Relaxed surfaces of Hf2Ta4Rh7GeSb5Te (P1)

Miller indices refer to the conventional cell with roughly a = 7.5 Å, b = 7.5 Å, c = 7.5 Å, alpha = 99.6°, beta = 99.5°, gamma = 99.6°. A slab's termination, or an adsorbate's site, needn't be the most stable one. Unless it was free, the lattice is the bulk crystal's, which may come from another functional.

A (100) slab (2 Ge, 4 Hf, 14 Rh, 10 Sb, 8 Ta and 2 Te atoms), relaxed in r2SCAN with the first 16 atoms held:
40
Lattice="7.5311 0 0 1.2417 7.4221 0 0 0 28.7357" pbc="T T F"
Sb 5.07 0.522 11.706
Rh 7.625 1.374 11.718
Ta 2.509 2.187 12.125
Sb 7.465 3.809 12.747
Rh 2.493 4.641 12.961
Hf 4.966 5.578 13.145
Sb 2.365 7.309 13.697
Rh 3.58 0.702 13.962
Sb 3.884 3.2 14.773
Rh 6.317 4.309 15.129
Ta 1.318 4.93 15.32
Te 6.339 6.816 15.72
Rh 1.401 7.35 16.157
Ta 2.49 0.884 16.334
Sb 7.542 2.564 16.689
Rh 2.531 3.483 17.105
Sb 4.857 1.86 7.451
Rh 7.531 2.809 7.97
Ta 2.579 3.437 8.248
Te 7.52 5.409 8.297
Rh 2.734 5.869 8.854
Ta 5.086 6.876 9.074
Sb 1.247 1.033 9.375
Rh 3.733 2.008 9.921
Ta 6.292 2.866 10.054
Ge 3.812 4.501 10.646
Rh 6.236 5.347 10.787
Hf 1.305 6.145 11.066
Ta 5.043 4.366 17.377
Ge 2.545 5.923 17.88
Rh 4.968 6.852 18.038
Hf 6.389 0.214 18.481
Sb 3.887 2.028 18.909
Rh 6.385 2.89 19.05
Ta 1.243 3.644 19.371
Sb 6.157 5.387 20.142
Rh 1.34 6.088 20.096
Hf 3.719 7.104 20.299
Rh 2.404 2.259 21.015
Sb 7.496 1.327 21.081

A (100) slab (4 Ge, 8 Hf, 28 Rh, 20 Sb, 16 Ta and 4 Te atoms), relaxed in r2SCAN with the first 32 atoms held:
80
Lattice="7.5253 0 0 -2.4853 14.8557 0 0 0 29.5466" pbc="T T F"
Hf 0.041 1.217 11.94
Hf -1.202 8.645 11.94
Rh 2.651 1.609 12.529
Sb 1.389 3.988 12.517
Rh 1.408 9.037 12.529
Sb 0.147 11.416 12.517
Ta 2.609 6.789 12.936
Ta 1.366 14.217 12.936
Sb 5.027 2.169 13.558
Sb 3.784 9.597 13.558
Rh 5.027 7.21 13.772
Rh 3.784 14.638 13.772
Hf 6.359 4.925 13.956
Hf 5.116 12.353 13.956
Sb 1.354 0.348 14.508
Sb 0.112 7.776 14.508
Rh 1.321 5.488 14.773
Rh 0.079 12.916 14.773
Sb 3.835 5.6 15.584
Sb 2.593 13.028 15.584
Rh 5.33 3.384 15.94
Rh 4.088 10.812 15.94
Ta 6.361 0.989 16.131
Ta 5.118 8.416 16.131
Te 0.282 3.776 16.531
Te -0.961 11.203 16.531
Rh 1.236 1.307 16.968
Rh -0.007 8.734 16.968
Ta 1.321 6.593 17.145
Ta 0.078 14.02 17.145
Sb 3.812 1.887 17.499
Sb 2.569 9.315 17.499
Rh -0.95 11.602 7.929
Sb 1.644 11.887 8.184
Sb 2.652 4.434 8.254
Rh 4.022 1.992 8.769
Rh 2.771 9.383 8.76
Te 6.582 2.455 9.099
Ta 3.841 6.918 9.059
Ta 2.605 14.425 9.065
Te 5.316 9.683 9.157
Rh 6.267 7.161 9.694
Rh 4.999 14.743 9.691
Ta 0.13 5.032 9.891
Ta -1.136 12.576 9.973
Sb 2.513 0.455 10.188
Sb 1.249 7.845 10.194
Rh 2.629 5.554 10.734
Rh 1.431 12.994 10.713
Ta 3.898 3.19 10.868
Ta 2.653 10.609 10.859
Ge 5.1 5.886 11.468
Ge 3.873 13.332 11.458
Rh 6.339 3.636 11.609
Rh 5.081 11.047 11.599
Rh 3.884 6.979 17.897
Rh 2.638 14.415 17.89
Ta 5.182 4.654 18.187
Ta 3.919 12.078 18.183
Ge -1.227 7.375 18.688
Ge 5.048 14.79 18.681
Rh -1.162 12.565 18.832
Rh 0.101 5.132 18.851
Hf 1.301 2.623 19.298
Hf 0.07 10.092 19.285
Sb 2.694 5.393 19.727
Rh 3.983 3.077 19.822
Rh 2.689 10.537 19.85
Sb 1.444 12.922 19.816
Ta 5.028 0.805 20.187
Ta 3.829 8.297 20.17
Rh -0.083 1.113 20.888
Rh -1.261 8.599 20.893
Sb 5.116 11.161 20.947
Sb 6.392 3.704 20.954
Hf 0.142 6.416 21.101
Hf -1.067 13.824 21.062
Sb 2.705 1.495 21.757
Rh 2.663 6.925 21.814
Sb 1.329 9.171 21.885

A (001) slab (2 Ge, 4 Hf, 14 Rh, 10 Sb, 8 Ta and 2 Te atoms), relaxed in r2SCAN with the first 15 atoms held:
40
Lattice="7.531 0 0 -1.2796 7.4157 0 0 0 28.8419" pbc="T T F"
Sb 6.265 4.864 11.819
Rh 5.033 7.203 11.768
Hf 4.99 2.083 12.157
Sb 2.571 6.709 12.79
Rh 2.449 1.686 12.939
Ta 1.275 3.956 13.243
Te -0.033 1.046 13.796
Rh 6.429 3.375 14.062
Sb 3.839 3.236 14.78
Rh 2.331 5.387 15.124
Hf 2.522 0.432 15.391
Sb -0.147 5.081 15.839
Rh 0.067 0.095 16.303
Ta 6.319 2.31 16.448
Sb 3.776 6.952 16.753
Sb 5.167 4.549 7.489
Rh 3.661 6.803 7.993
Hf 3.763 1.955 8.206
Sb 1.079 6.531 8.475
Rh 1.295 1.636 9.003
Ta -0.03 3.875 9.172
Sb 6.323 1.041 9.465
Rh 5.006 3.399 9.948
Ta 3.725 5.673 10.112
Ge 2.506 3.014 10.684
Rh 1.248 5.262 10.935
Ta 1.296 0.231 11.11
Rh 3.811 1.969 17.17
Ta 2.489 4.214 17.419
Ge 1.379 1.494 17.921
Rh 0.015 3.743 18.168
Ta 6.286 6.186 18.487
Sb 4.989 3.454 19.093
Rh 3.759 5.748 19.084
Hf 3.854 0.606 19.469
Rh 1.269 0.229 20.102
Sb 1.266 5.133 20.188
Ta 0.052 2.433 20.289
Rh 5.422 1.932 21.146
Te 5.102 6.899 21.268

A (010) slab (2 Ge, 4 Hf, 14 Rh, 10 Sb, 8 Ta and 2 Te atoms), relaxed in r2SCAN with the first 15 atoms held:
40
Lattice="7.5311 0 0 -1.2436 7.4277 0 0 0 28.7041" pbc="T T F"
Sb 6.223 4.935 11.76
Rh 5.075 7.368 11.753
Ta 5.02 2.134 12.16
Sb 2.642 6.795 12.767
Rh 2.533 1.707 12.963
Ta 1.267 3.996 13.222
Sb 0.013 1.114 13.778
Rh 6.383 3.433 13.936
Sb 3.829 3.248 14.768
Rh 2.338 5.494 15.049
Ta 2.492 0.426 15.352
Sb -0.118 5.069 15.794
Rh 0.161 0.059 16.252
Hf 6.339 2.321 16.401
Te 3.856 6.95 16.686
Sb 4.846 4.433 7.427
Rh 3.616 7.055 7.888
Ta 3.752 1.937 8.284
Sb 1.089 6.552 8.397
Rh 1.388 1.611 8.982
Hf -0.011 3.931 9.098
Te 6.391 1.051 9.41
Rh 4.976 3.288 9.963
Hf 3.706 5.721 10.032
Ge 2.483 3.046 10.713
Rh 1.232 5.323 10.978
Ta 1.327 0.263 11.144
Rh 3.753 1.826 17.133
Hf 2.478 4.214 17.398
Ge 1.333 1.512 17.905
Rh 0.006 3.795 18.225
Ta 6.389 6.212 18.501
Sb 4.968 3.493 18.977
Rh 3.816 5.882 19.099
Ta 3.847 0.647 19.431
Rh 1.375 0.324 20.082
Sb 1.318 5.218 20.179
Ta 0.044 2.485 20.316
Rh 5.162 2.016 21.068
Sb 5.175 7.176 21.091

A (310) slab (5 Ge, 10 Hf, 35 Rh, 25 Sb, 20 Ta and 5 Te atoms), relaxed in r2SCAN with the first 40 atoms held:
100
Lattice="7.5311 0 0 2.4814 24.8605 0 0 0 26.0673" pbc="T T F"
Te 5.097 1.984 11.844
Sb 7.542 5.299 11.843
Rh 7.623 13.371 11.781
Rh 4.975 9.781 11.899
Ta 2.507 14.268 11.932
Hf 4.964 17.809 11.916
Sb 2.363 19.626 11.937
Ta 0.076 0.063 12.013
Ta 2.49 3.588 11.996
Rh 2.531 6.298 11.972
Ta 5.019 7.207 11.96
Ge 2.523 8.9 12.019
Hf 7.579 10.676 11.99
Sb 5.068 12.553 12.019
Rh 2.491 16.86 12.014
Rh 4.82 20.483 11.952
Sb 5.124 23.109 11.997
Rh 7.556 24.274 12.013
Rh 7.69 2.622 12.106
Sb 7.463 16.002 12.053
Rh 6.381 6.274 13.953
Te 6.337 19.747 14.016
Sb 8.782 23.062 14.014
Ta 3.777 0.11 14.132
Rh 3.734 2.683 14.071
Ta 1.265 7.171 14.104
Hf 3.723 10.712 14.087
Sb 8.653 12.529 14.109
Rh 3.578 13.386 14.124
Rh 3.771 24.062 14.143
Ge 1.281 1.803 14.19
Hf 6.337 3.578 14.161
Sb 3.827 5.456 14.19
Sb 6.221 8.904 14.224
Rh 1.249 9.762 14.185
Sb 3.882 16.012 14.168
Rh 6.315 17.176 14.184
Ta 8.847 17.826 14.185
Ta 3.73 21.351 14.167
Rh 8.93 20.385 14.278
Te 7.415 16.333 7.326
Sb 4.832 12.634 7.553
Sb 2.768 19.62 7.551
Rh 7.538 13.708 7.77
Rh 2.681 16.865 7.782
Ta 2.543 14.383 7.871
Ta 4.984 17.969 7.959
Te 6.281 9.155 9.517
Sb 3.686 5.565 9.619
Sb 8.76 12.357 9.625
Rh 8.928 20.437 9.682
Sb 8.712 23.145 9.744
Hf 3.762 0.016 9.839
Sb 1.217 1.708 9.756
Ta 3.828 10.754 9.821
Ta 6.284 14.3 9.762
Rh 6.199 16.851 9.805
Hf 8.792 17.774 9.751
Sb 6.311 19.721 9.781
Ta 3.737 21.284 9.752
Rh 1.477 9.744 9.932
Rh 3.714 13.457 9.882
Ge 3.761 16.041 9.884
Rh 3.787 23.891 9.941
Rh 3.552 2.827 9.958
Rh 6.295 6.589 9.969
Ta 1.347 7.23 9.999
Rh 2.305 6.215 16.118
Rh 7.585 2.543 16.223
Hf 2.467 3.489 16.197
Rh 4.896 10.211 16.231
Te 5.225 12.794 16.189
Sb 7.514 16.023 16.189
Rh 4.969 20.471 16.226
Rh 7.614 24.042 16.176
Ta 7.524 0.006 16.257
Sb 7.458 5.284 16.33
Ta 7.452 10.762 16.294
Ta 2.539 14.458 16.346
Rh 2.513 17.046 16.301
Ta 5.012 17.904 16.345
Ge 2.558 19.592 16.326
Sb 5.119 23.203 16.294
Hf 7.612 21.344 16.401
Sb 4.928 1.872 16.485
Sb 2.611 8.766 16.49
Rh 7.766 13.396 16.464
Ta 2.59 11.612 16.878
Rh 3.65 24.038 18.25
Rh 1.158 10.305 18.272
Rh 3.707 13.546 18.251
Rh 6.385 17.027 18.295
Ta 8.83 17.848 18.349
Hf 3.748 21.382 18.33
Rh 8.882 20.353 18.388
Hf 6.364 14.427 18.512
Sb 8.747 23.161 18.574
Sb 3.729 16.261 18.746
Sb 6.191 19.704 18.706
Ge 8.677 12.902 18.853
